Relaxed structures: P63/mmc SrIn2P2(0001) on Pm-3m BaSnO3(100)

6 cells of SrIn2P2(0001) on 5 of BaSnO3(100), with [11-20] along [010]; the film is strained by +0.4% and −3.4% in the plane and +1.1% along its normal. The learned potential PET-MAD placed the film on the substrate, for up to three pairs of terminations. DFT then relaxed up to 6 Å on each side of the interface, with the rest of the substrate held and the rest of the film rigid, and the same atoms of each slab alone.

The interface (25 Ba, 36 In, 75 O, 36 P, 25 Sn and 18 Sr atoms), relaxed in r2SCAN+rVV10:
215
Lattice="4.1233 0 0 0 20.6164 0 0 0 60.48" pbc="T T F"
O 2.059 2.06 7.523
O 2.059 6.183 7.523
O 2.059 10.307 7.523
O 2.059 14.43 7.523
O 2.059 18.553 7.523
Ba 0.001 -0.001 7.647
Ba 0.001 4.122 7.647
Ba 0.001 8.245 7.647
Ba 0.001 12.369 7.647
Ba 0.001 16.492 7.647
O 2.062 -0.002 9.583
O 0 2.06 9.583
Sn 2.061 2.059 9.562
O 2.062 4.122 9.583
O 0 6.183 9.583
Sn 2.061 6.183 9.562
O 2.062 8.245 9.583
O 0 10.307 9.583
Sn 2.061 10.306 9.562
O 2.062 12.368 9.583
O 0 14.43 9.583
Sn 2.061 14.429 9.562
O 2.062 16.491 9.583
O 0 18.553 9.583
Sn 2.061 18.552 9.562
O 2.061 2.062 11.632
O 2.061 6.185 11.632
O 2.061 10.309 11.632
O 2.061 14.432 11.632
O 2.061 18.555 11.632
Ba 4.121 4.12 11.661
Ba 4.121 8.244 11.661
Ba 4.121 12.367 11.661
Ba 4.121 16.49 11.661
Ba 4.121 20.614 11.661
O 2.062 0 13.696
O 0 2.062 13.696
Sn 2.062 2.062 13.696
O 2.062 4.123 13.696
O 0 6.185 13.696
Sn 2.062 6.185 13.696
O 2.062 8.246 13.696
O 0 10.308 13.696
Sn 2.062 10.308 13.696
O 2.062 12.37 13.696
O 0 14.431 13.696
Sn 2.062 14.431 13.696
O 2.062 16.493 13.696
O 0 18.555 13.696
Sn 2.062 18.555 13.696
Ba 0 0 15.757
O 2.062 2.062 15.757
Ba 0 4.123 15.757
O 2.062 6.185 15.757
Ba 0 8.246 15.757
O 2.062 10.308 15.757
Ba 0 12.37 15.757
O 2.062 14.431 15.757
Ba 0 16.493 15.757
O 2.062 18.555 15.757
O 2.062 0 17.819
O 0 2.062 17.819
Sn 2.062 2.062 17.819
O 2.062 4.123 17.819
O 0 6.185 17.819
Sn 2.062 6.185 17.819
O 2.062 8.246 17.819
O 0 10.308 17.819
Sn 2.062 10.308 17.819
O 2.062 12.37 17.819
O 0 14.431 17.819
Sn 2.062 14.431 17.819
O 2.062 16.493 17.819
O 0 18.555 17.819
Sn 2.062 18.555 17.819
Ba 0 0 19.881
O 2.062 2.062 19.881
Ba 0 4.123 19.881
O 2.062 6.185 19.881
Ba 0 8.246 19.881
O 2.062 10.308 19.881
Ba 0 12.37 19.881
O 2.062 14.431 19.881
Ba 0 16.493 19.881
O 2.062 18.555 19.881
O 0 2.027 21.881
Sn 2.062 2.069 21.915
O 2.062 4.128 21.858
O 0 6.237 21.924
Sn 2.062 6.173 21.92
O 2.062 8.271 21.94
O 0 10.341 21.962
Sn 2.062 10.313 21.95
O 2.062 12.394 21.959
Sn 2.062 14.427 21.951
O 0 14.459 22.024
O 2.062 16.468 21.997
O 0 18.463 22.029
Sn 2.062 18.541 21.973
O 2.062 20.569 21.961
O 2.062 2.103 23.917
Ba 0 8.252 23.924
Ba 0 0.133 24.004
Ba 0 4.069 23.991
O 2.062 6.159 23.955
O 2.062 10.452 24.046
Ba 0 12.297 23.985
Ba 0 16.462 24.026
O 2.062 14.431 24.112
O 2.062 18.31 24.125
O 2.062 8.195 25.638
O 2.062 0.044 25.771
O 0 2.075 25.783
O 2.062 4.193 25.846
Sn 2.062 2.119 26.037
Sn 2.062 6.186 25.999
O 0.001 10.665 26.129
Sn 2.062 14.327 26.135
Sn 2.062 18.71 26.126
Sn 2.062 10.165 26.154
O 0.001 14.101 26.297
O 2.062 16.323 26.537
O 0 6.22 26.557
O 2.061 12.347 26.582
O 0 18.701 26.641
In 0 12.398 27.855
In 0.001 5.804 28.633
In 0.001 19.544 28.628
In 2.063 2.418 28.717
In 2.063 16.182 28.686
In 2.063 9.374 28.782
P 2.062 13.749 29.338
P 2.063 0.01 29.721
P 2.063 6.969 29.689
P 0.001 3.55 29.835
P 0.001 10.561 29.802
P 0.001 17.268 29.777
Sr 0.001 14.836 31.52
Sr 0.001 1.212 31.719
Sr 0.001 8.133 31.673
Sr 2.063 11.572 31.719
Sr 2.063 4.676 31.764
Sr 2.063 18.357 31.788
P 2.063 2.342 33.651
P 0.001 5.778 33.651
P 2.063 9.214 33.651
P 0.001 12.65 33.651
P 2.063 16.086 33.651
P 0.001 19.522 33.651
In 2.062 0.026 34.806
In 0 3.462 34.806
In 2.062 6.898 34.806
In 0 10.335 34.806
In 2.062 13.771 34.806
In 0 17.207 34.806
In 2.063 0.02 37.583
In 0.001 3.456 37.583
In 2.063 6.893 37.583
In 0.001 10.329 37.583
In 2.063 13.765 37.583
In 0.001 17.201 37.583
P 2.063 2.335 38.739
P 0.002 5.771 38.739
P 2.063 9.207 38.739
P 0.002 12.643 38.739
P 2.063 16.079 38.739
P 0.002 19.515 38.739
Sr 0.002 1.203 40.71
Sr 2.064 4.639 40.71
Sr 0.002 8.075 40.71
Sr 2.064 11.511 40.71
Sr 0.002 14.947 40.71
Sr 2.064 18.383 40.71
P 2.063 0.065 42.684
P 0.002 3.501 42.684
P 2.063 6.937 42.684
P 0.002 10.373 42.684
P 2.063 13.809 42.684
P 0.002 17.245 42.684
In 2.064 2.381 43.84
In 0.002 5.816 43.84
In 2.064 9.253 43.84
In 0.002 12.689 43.84
In 2.064 16.125 43.84
In 0.002 19.561 43.84
In 2.063 2.387 46.619
In 0.002 5.823 46.619
In 2.063 9.259 46.619
In 0.002 12.695 46.619
In 2.063 16.132 46.619
In 0.002 19.568 46.619
P 2.063 0.073 47.775
P 0.002 3.509 47.775
P 2.063 6.945 47.775
P 0.002 10.381 47.775
P 2.063 13.817 47.775
P 0.002 17.253 47.775
Sr 0.001 1.193 49.787
Sr 2.063 4.629 49.787
Sr 0.001 8.065 49.787
Sr 2.063 11.501 49.787
Sr 0.001 14.937 49.787
Sr 2.063 18.373 49.787
P 2.062 2.307 51.73
P 0.001 5.742 51.73
P 2.062 9.179 51.73
P 0.001 12.615 51.73
P 2.062 16.051 51.73
P 0.001 19.487 51.73
In 0 3.42 52.96
In 2.061 6.856 52.96
In 0 10.292 52.96
In 2.061 13.728 52.96
In 0 17.164 52.96
In 2.061 20.6 52.96

The strained slab of P63/mmc SrIn2P2(0001) alone (36 In, 36 P and 18 Sr atoms), relaxed in r2SCAN+rVV10:
90
Lattice="4.1233 0 0 0 20.6164 0 0 0 38.4" pbc="T T F"
In 0.007 5.98 6.705
In 0.007 12.852 6.705
In 0.007 19.724 6.705
In 2.067 2.283 7.79
In 2.067 9.155 7.789
In 2.067 16.027 7.789
P 0.006 3.626 8.275
P 0.006 10.498 8.275
P 0.006 17.37 8.275
P 2.068 6.826 8.466
P 2.068 13.698 8.466
P 2.068 20.571 8.466
Sr 0.006 1.12 10.424
Sr 2.068 4.645 10.417
Sr 0.006 7.992 10.424
Sr 2.068 11.517 10.417
Sr 0.006 14.864 10.424
Sr 2.068 18.389 10.416
P 2.068 2.291 12.385
P 0.006 5.727 12.385
P 2.068 9.163 12.385
P 0.006 12.599 12.385
P 2.068 16.035 12.385
P 0.006 19.471 12.385
In 0.006 3.412 13.539
In 2.067 6.848 13.539
In 0.006 10.284 13.539
In 2.067 13.72 13.539
In 0.006 17.156 13.539
In 2.067 20.592 13.539
In 0.007 3.406 16.317
In 2.068 6.842 16.317
In 0.007 10.278 16.317
In 2.068 13.714 16.317
In 0.007 17.15 16.317
In 2.068 20.586 16.317
P 2.069 2.284 17.472
P 0.007 5.72 17.472
P 2.069 9.156 17.472
P 0.007 12.592 17.472
P 2.069 16.029 17.472
P 0.007 19.465 17.472
Sr 0.007 1.152 19.443
Sr 2.069 4.588 19.443
Sr 0.007 8.024 19.443
Sr 2.069 11.46 19.443
Sr 0.007 14.896 19.443
Sr 2.069 18.332 19.443
P 2.069 0.014 21.417
P 0.007 3.45 21.417
P 2.069 6.886 21.417
P 0.007 10.322 21.417
P 2.069 13.759 21.417
P 0.007 17.195 21.417
In 2.069 2.33 22.573
In 0.008 5.766 22.573
In 2.069 9.202 22.573
In 0.008 12.638 22.573
In 2.069 16.074 22.573
In 0.008 19.51 22.573
In 2.069 2.337 25.352
In 0.007 5.773 25.352
In 2.069 9.209 25.352
In 0.007 12.645 25.352
In 2.069 16.081 25.352
In 0.007 19.517 25.352
P 2.068 0.022 26.509
P 0.007 3.458 26.509
P 2.068 6.894 26.509
P 0.007 10.33 26.509
P 2.068 13.766 26.509
P 0.007 17.202 26.509
Sr 0.006 1.142 28.52
Sr 2.068 4.578 28.52
Sr 0.006 8.014 28.52
Sr 2.068 11.45 28.52
Sr 0.006 14.886 28.52
Sr 2.068 18.322 28.52
P 2.068 2.256 30.463
P 0.006 5.692 30.463
P 2.068 9.128 30.463
P 0.006 12.564 30.463
P 2.068 16 30.463
P 0.006 19.436 30.463
In 0.005 3.369 31.694
In 2.067 6.805 31.694
In 0.005 10.241 31.694
In 2.067 13.677 31.694
In 0.005 17.113 31.694
In 2.067 20.549 31.694

The interface (25 Ba, 36 In, 75 O, 36 P, 25 Sn and 18 Sr atoms), relaxed in r2SCAN+rVV10:
215
Lattice="4.1233 0 0 0 20.6164 0 0 0 60.48" pbc="T T F"
O 2.064 -0.002 7.391
Sn 2.06 2.06 7.41
O 4.122 2.059 7.391
O 2.064 4.122 7.391
Sn 2.06 6.184 7.41
O 4.122 6.182 7.391
O 2.064 8.245 7.391
Sn 2.06 10.307 7.41
O 4.122 10.306 7.391
O 2.064 12.368 7.391
Sn 2.06 14.43 7.41
O 4.122 14.429 7.391
O 2.064 16.491 7.391
Sn 2.06 18.553 7.41
O 4.122 18.552 7.391
O 2.062 2.061 9.436
Ba 4.122 4.12 9.382
O 2.062 6.184 9.436
Ba 4.122 8.243 9.382
O 2.062 10.307 9.436
Ba 4.122 12.366 9.382
O 2.062 14.43 9.436
Ba 4.122 16.49 9.382
O 2.062 18.554 9.436
Ba 4.122 20.613 9.382
O 2.064 -0.002 11.493
O 0.001 2.061 11.492
Sn 2.062 2.06 11.498
O 2.064 4.122 11.493
O 0.001 6.184 11.492
Sn 2.062 6.183 11.498
O 2.064 8.245 11.493
O 0.001 10.308 11.492
Sn 2.062 10.306 11.498
O 2.064 12.368 11.493
O 0.001 14.431 11.492
Sn 2.062 14.43 11.498
O 2.064 16.491 11.493
O 0.001 18.554 11.492
Sn 2.062 18.553 11.498
Ba 0 0 13.552
O 2.062 2.062 13.552
Ba 0 4.123 13.552
O 2.062 6.185 13.552
Ba 0 8.246 13.552
O 2.062 10.308 13.552
Ba 0 12.37 13.552
O 2.062 14.431 13.552
Ba 0 16.493 13.552
O 2.062 18.555 13.552
O 2.062 0 15.614
O 0 2.062 15.614
Sn 2.062 2.062 15.614
O 2.062 4.123 15.614
O 0 6.185 15.614
Sn 2.062 6.185 15.614
O 2.062 8.246 15.614
O 0 10.308 15.614
Sn 2.062 10.308 15.614
O 2.062 12.37 15.614
O 0 14.431 15.614
Sn 2.062 14.431 15.614
O 2.062 16.493 15.614
O 0 18.555 15.614
Sn 2.062 18.555 15.614
Ba 0 0 17.676
O 2.062 2.062 17.676
Ba 0 4.123 17.676
O 2.062 6.185 17.676
Ba 0 8.246 17.676
O 2.062 10.308 17.676
Ba 0 12.37 17.676
O 2.062 14.431 17.676
Ba 0 16.493 17.676
O 2.062 18.555 17.676
O 2.062 0 19.737
O 0 2.062 19.737
Sn 2.062 2.062 19.737
O 2.062 4.123 19.737
O 0 6.185 19.737
Sn 2.062 6.185 19.737
O 2.062 8.246 19.737
O 0 10.308 19.737
Sn 2.062 10.308 19.737
O 2.062 12.37 19.737
O 0 14.431 19.737
Sn 2.062 14.431 19.737
O 2.062 16.493 19.737
O 0 18.555 19.737
Sn 2.062 18.555 19.737
Ba 0.001 12.354 21.749
Ba 0.017 0.019 21.784
Ba 0.021 4.112 21.78
O 2.084 6.096 21.776
Ba 0.009 8.228 21.754
O 2.061 10.354 21.764
O 2.064 14.498 21.809
Ba 0.006 16.49 21.751
O 2.079 18.601 21.848
O 2.086 1.979 21.864
O 2.088 8.221 23.726
O 0 10.299 23.719
O 0.04 6.12 23.751
Sn 2.103 6.166 23.816
Sn 2.063 10.265 23.792
O 2.048 12.411 23.825
O 2.099 4.039 23.907
Sn 2.061 14.43 23.868
O 0.002 14.463 23.909
O 2.071 16.523 23.884
Sn 2.094 18.576 23.914
Sn 2.11 2.038 23.969
O 0.034 18.594 23.987
O 0.05 1.974 24.055
O 2.107 20.606 24.077
Ba 4.066 12.147 25.706
Ba 4.12 16.486 25.726
O 2.121 6.145 25.801
Ba 0.113 8.176 25.818
O 2.041 10.36 25.781
Ba 0.032 4.275 25.863
Ba 0.066 0.013 26
O 2.111 14.574 26.014
O 2.135 18.5 26.114
O 2.164 1.977 26.237
In 1.478 14.52 28.075
In 2.252 18.224 28.26
In 2.304 2.03 28.436
In 2.403 8.796 28.679
In 0.456 5.932 28.79
In 0.368 12.25 29.145
P 0.32 16.753 29.054
P 0.276 3.208 29.432
P 2.67 20.325 29.55
P 0.385 9.949 30.001
P 2.545 13.579 30.219
P 2.502 6.598 30.258
Sr 0.508 0.818 31.61
Sr 2.502 4.235 31.807
Sr 2.542 18.035 31.76
Sr 2.479 11.101 31.887
Sr 0.445 7.726 31.967
Sr 0.477 14.599 31.989
P 2.517 1.957 33.804
P 0.455 5.393 33.804
P 2.517 8.829 33.804
P 0.455 12.265 33.804
P 2.517 15.701 33.804
P 0.455 19.137 33.804
In 0.455 3.077 34.959
In 2.516 6.513 34.959
In 0.455 9.95 34.959
In 2.516 13.385 34.959
In 0.455 16.822 34.959
In 2.516 20.258 34.959
In 0.456 3.071 37.736
In 2.517 6.507 37.736
In 0.456 9.943 37.736
In 2.517 13.379 37.736
In 0.456 16.816 37.736
In 2.517 20.252 37.736
P 2.518 1.95 38.892
P 0.456 5.386 38.892
P 2.518 8.822 38.892
P 0.456 12.258 38.892
P 2.518 15.694 38.892
P 0.456 19.13 38.892
Sr 0.456 0.818 40.863
Sr 2.518 4.254 40.863
Sr 0.456 7.69 40.863
Sr 2.518 11.126 40.863
Sr 0.456 14.562 40.863
Sr 2.518 17.998 40.863
P 0.456 3.116 42.837
P 2.518 6.552 42.837
P 0.456 9.988 42.837
P 2.518 13.424 42.837
P 0.456 16.86 42.837
P 2.518 20.296 42.837
In 2.518 1.995 43.993
In 0.456 5.431 43.993
In 2.518 8.867 43.993
In 0.456 12.304 43.993
In 2.518 15.74 43.993
In 0.456 19.176 43.993
In 2.518 2.002 46.772
In 0.456 5.438 46.772
In 2.518 8.874 46.772
In 0.456 12.31 46.772
In 2.518 15.746 46.772
In 0.456 19.183 46.772
P 0.456 3.124 47.928
P 2.517 6.56 47.928
P 0.456 9.996 47.928
P 2.517 13.432 47.928
P 0.456 16.868 47.928
P 2.517 20.304 47.928
Sr 0.455 0.808 49.94
Sr 2.517 4.244 49.94
Sr 0.455 7.68 49.94
Sr 2.517 11.116 49.94
Sr 0.455 14.552 49.94
Sr 2.517 17.988 49.94
P 2.517 1.921 51.883
P 0.455 5.357 51.883
P 2.517 8.793 51.883
P 0.455 12.23 51.883
P 2.517 15.666 51.883
P 0.455 19.102 51.883
In 0.454 3.034 53.113
In 2.515 6.471 53.113
In 0.454 9.907 53.113
In 2.515 13.343 53.113
In 0.454 16.779 53.113
In 2.515 20.215 53.113
